Relaxed crystal structures

InTeI (P21/c), relaxed in PBE:
{"group": "P2_1/c", "cell": {"a": 9.067, "b": 7.849, "c": 8.563, "beta": 116.89}, "sites": [["In", "4e", 0.04, 0.1971, 0.3959], ["Te", "4e", 0.1649, 0.644, 0.9296], ["I", "4e", 0.314, 0.1082, 0.0963]]}

BiTeI (P3m1), relaxed in PBE:
{"group": "P3m1", "cell": {"a": 4.427, "c": 7.588}, "sites": [["Bi", "1a", 0, 0, 0], ["Te", "1c", "2/3", "1/3", 0.7759], ["I", "1b", "1/3", "2/3", 0.2745]]}

CsBiTe2 (R-3m), relaxed in PBE:
{"group": "R-3m", "cell": {"a": 4.666, "c": 26.844}, "sites": [["Cs", "3a", 0, 0, 0], ["Bi", "3b", 0, 0, 0.5], ["Te", "6c", 0, 0, 0.231]]}
